Relaxed structures: Sn2Se3

Films of Sn2Se3 with (010) faces were cut to different thicknesses. Each has the bulk's composition, and bare surfaces. The in-plane lattice was held at the bulk's, and all atoms relaxed.

Sn2Se3 (Pnma), relaxed in PBEsol (GPAW):
{"group": "Pnma", "cell": {"a": 9.045, "b": 3.97, "c": 14.299}, "sites": [["Se", "4c", 0.0189, 0.25, 0.6132], ["Se", "4c", 0.1534, 0.25, 0.0121], ["Se", "4c", 0.2016, 0.75, 0.7822], ["Sn", "4c", 0.0031, 0.25, 0.8358], ["Sn", "4c", 0.1664, 0.25, 0.4475]]}

The (010) surface of Sn2Se3 (Pnma), 4.0 Å film, relaxed in r2SCAN (VASP):
20
Lattice="14.938 0 0 0 9.5672 0 0 0 15.0017" pbc="T T F"
Se 0.924 4.267 5.897
Se 6.545 9.051 5.897
Se 8.025 3.513 6.071
Se 14.382 8.297 6.071
Sn 1.818 0.14 6.702
Sn 5.651 4.924 6.702
Se 12.266 2.019 6.939
Se 10.141 6.803 6.939
Sn 6.878 1.58 7.326
Sn 0.591 6.364 7.326
Sn 14.347 3.203 7.675
Sn 8.06 7.987 7.675
Se 4.797 2.765 8.063
Se 2.672 7.548 8.063
Sn 9.287 4.643 8.3
Sn 13.12 9.427 8.3
Se 0.556 1.27 8.931
Se 6.913 6.054 8.931
Se 8.393 0.516 9.105
Se 14.014 5.3 9.105

The (010) surface of Sn2Se3 (Pnma), 4.0 Å film, relaxed in PBEsol (GPAW):
20
Lattice="14.2903 0 0 0 9.0522 0 0 0 15.0017" pbc="T T F"
Se 7.592 3.419 5.948
Se 0.938 3.851 5.947
Se 13.843 7.945 5.948
Se 6.207 8.377 5.947
Sn 1.898 0.37 6.822
Sn 5.247 4.896 6.822
Se 11.471 1.929 7.019
Se 9.965 6.455 7.019
Sn 6.463 1.518 7.242
Sn 0.682 6.044 7.242
Sn 13.608 3.009 7.759
Sn 7.827 7.535 7.759
Se 4.325 2.597 7.983
Se 2.82 7.123 7.983
Sn 9.043 4.156 8.18
Sn 12.393 8.682 8.18
Se 8.083 0.675 9.055
Se 0.447 1.107 9.054
Se 13.352 5.201 9.055
Se 6.698 5.633 9.054

The (010) surface of Sn2Se3 (Pnma), 6.0 Å film, relaxed in r2SCAN (VASP):
30
Lattice="14.938 0 0 0 9.5672 0 0 0 17.0034" pbc="T T F"
Se 13.824 1.616 5.225
Se 8.583 6.399 5.225
Sn 6.112 4.569 6.316
Sn 1.357 9.353 6.316
Se 5.935 0.224 6.46
Se 1.534 5.008 6.46
Se 8.319 3.101 6.689
Sn 14.658 3.336 6.689
Se 14.088 7.885 6.689
Sn 7.749 8.12 6.689
Sn 13.241 0.209 8.502
Se 0.893 1.607 8.502
Sn 6.93 1.661 8.502
Se 4.866 3.244 8.502
Se 13.143 4.478 8.502
Sn 9.166 4.993 8.502
Sn 0.539 6.444 8.502
Se 6.576 6.39 8.502
Se 2.603 8.027 8.502
Se 9.264 9.261 8.502
Se 8.319 3.101 10.314
Sn 14.658 3.336 10.315
Se 14.088 7.885 10.314
Sn 7.749 8.12 10.315
Se 5.935 0.224 10.544
Se 1.534 5.008 10.544
Sn 6.112 4.569 10.687
Sn 1.357 9.353 10.687
Se 13.824 1.616 11.778
Se 8.583 6.399 11.778

The (010) surface of Sn2Se3 (Pnma), 6.0 Å film, relaxed in PBEsol (GPAW):
30
Lattice="14.2903 0 0 0 9.0522 0 0 0 17.0034" pbc="T T F"
Se 13.028 1.424 5.286
Se 8.407 5.95 5.286
Sn 5.862 4.361 6.285
Sn 1.283 8.887 6.285
Se 5.603 0.182 6.431
Se 1.542 4.708 6.431
Se 8.033 2.875 6.69
Sn 13.886 3.189 6.697
Se 13.403 7.401 6.69
Sn 7.55 7.715 6.697
Sn 12.537 0.241 8.502
Se 0.867 1.563 8.502
Sn 6.55 1.589 8.502
Se 4.506 3.146 8.502
Se 12.356 4.303 8.502
Sn 8.899 4.767 8.502
Sn 0.595 6.116 8.502
Se 6.278 6.089 8.502
Se 2.64 7.672 8.502
Se 9.079 8.829 8.502
Se 8.033 2.875 10.313
Sn 13.886 3.189 10.306
Se 13.403 7.401 10.313
Sn 7.55 7.715 10.306
Se 5.603 0.182 10.572
Se 1.542 4.708 10.572
Sn 5.862 4.361 10.718
Sn 1.283 8.887 10.718
Se 13.028 1.424 11.717
Se 8.407 5.95 11.717

The (010) surface of Sn2Se3 (Pnma), 8.0 Å film, relaxed in r2SCAN (VASP):
40
Lattice="14.938 0 0 0 9.5672 0 0 0 19.0051" pbc="T T F"
Se 0.827 4.427 5.561
Se 6.642 9.21 5.561
Se 8.181 3.621 5.667
Se 14.226 8.405 5.667
Se 12.053 2.11 6.194
Se 10.354 6.893 6.194
Sn 1.636 0.182 6.365
Sn 5.833 4.966 6.365
Sn 7.163 1.688 7.012
Sn 0.306 6.472 7.012
Sn 14.049 3.309 7.09
Sn 8.358 8.093 7.09
Sn 12.733 0.02 7.785
Sn 9.674 4.804 7.785
Se 5.083 2.825 7.869
Se 2.386 7.609 7.869
Se 0.215 1.397 8.423
Se 7.254 6.181 8.423
Se 8.994 0.595 8.46
Se 13.413 5.379 8.46
Se 1.525 4.188 10.545
Se 5.944 8.972 10.545
Se 7.684 3.386 10.583
Se 14.723 8.17 10.583
Se 12.552 1.958 11.136
Se 9.855 6.742 11.136
Sn 5.264 4.763 11.22
Sn 2.205 9.547 11.22
Sn 6.58 1.474 11.915
Sn 0.889 6.258 11.915
Sn 14.632 3.095 11.993
Sn 7.775 7.879 11.993
Sn 9.105 4.602 12.64
Sn 13.302 9.385 12.64
Se 4.584 2.674 12.811
Se 2.885 7.458 12.811
Se 0.712 1.162 13.338
Se 6.757 5.946 13.338
Se 8.296 0.357 13.444
Se 14.111 5.14 13.444

The (010) surface of Sn2Se3 (Pnma), 8.0 Å film, relaxed in PBEsol (GPAW):
40
Lattice="14.2903 0 0 0 9.0522 0 0 0 19.0051" pbc="T T F"
Se 0.881 4.106 5.78
Se 6.264 8.632 5.78
Se 7.706 3.497 5.857
Se 13.729 8.023 5.857
Se 11.284 2.045 6.299
Se 10.152 6.571 6.299
Sn 1.764 0.339 6.693
Sn 5.381 4.865 6.693
Sn 6.717 1.616 7.281
Sn 13.348 3.095 7.25
Sn 0.428 6.142 7.281
Sn 8.087 7.622 7.25
Sn 9.537 4.357 7.861
Sn 11.898 8.883 7.861
Se 4.552 2.643 8.103
Se 2.593 7.169 8.103
Se 8.678 0.624 8.669
Se 0.115 1.253 8.68
Se 12.757 5.15 8.669
Se 7.031 5.779 8.68
Se 7.26 3.273 10.325
Se 1.533 3.902 10.337
Se 14.176 7.799 10.325
Se 5.612 8.428 10.337
Se 11.697 1.883 10.902
Se 9.738 6.409 10.902
Sn 2.392 0.169 11.144
Sn 4.753 4.695 11.144
Sn 13.862 2.91 11.724
Sn 7.574 7.436 11.724
Sn 6.203 1.431 11.755
Sn 0.942 5.957 11.755
Sn 8.909 4.187 12.312
Sn 12.527 8.713 12.312
Se 4.138 2.482 12.706
Se 3.007 7.008 12.706
Se 0.561 1.029 13.148
Se 6.584 5.555 13.148
Se 8.026 0.42 13.225
Se 13.409 4.946 13.225
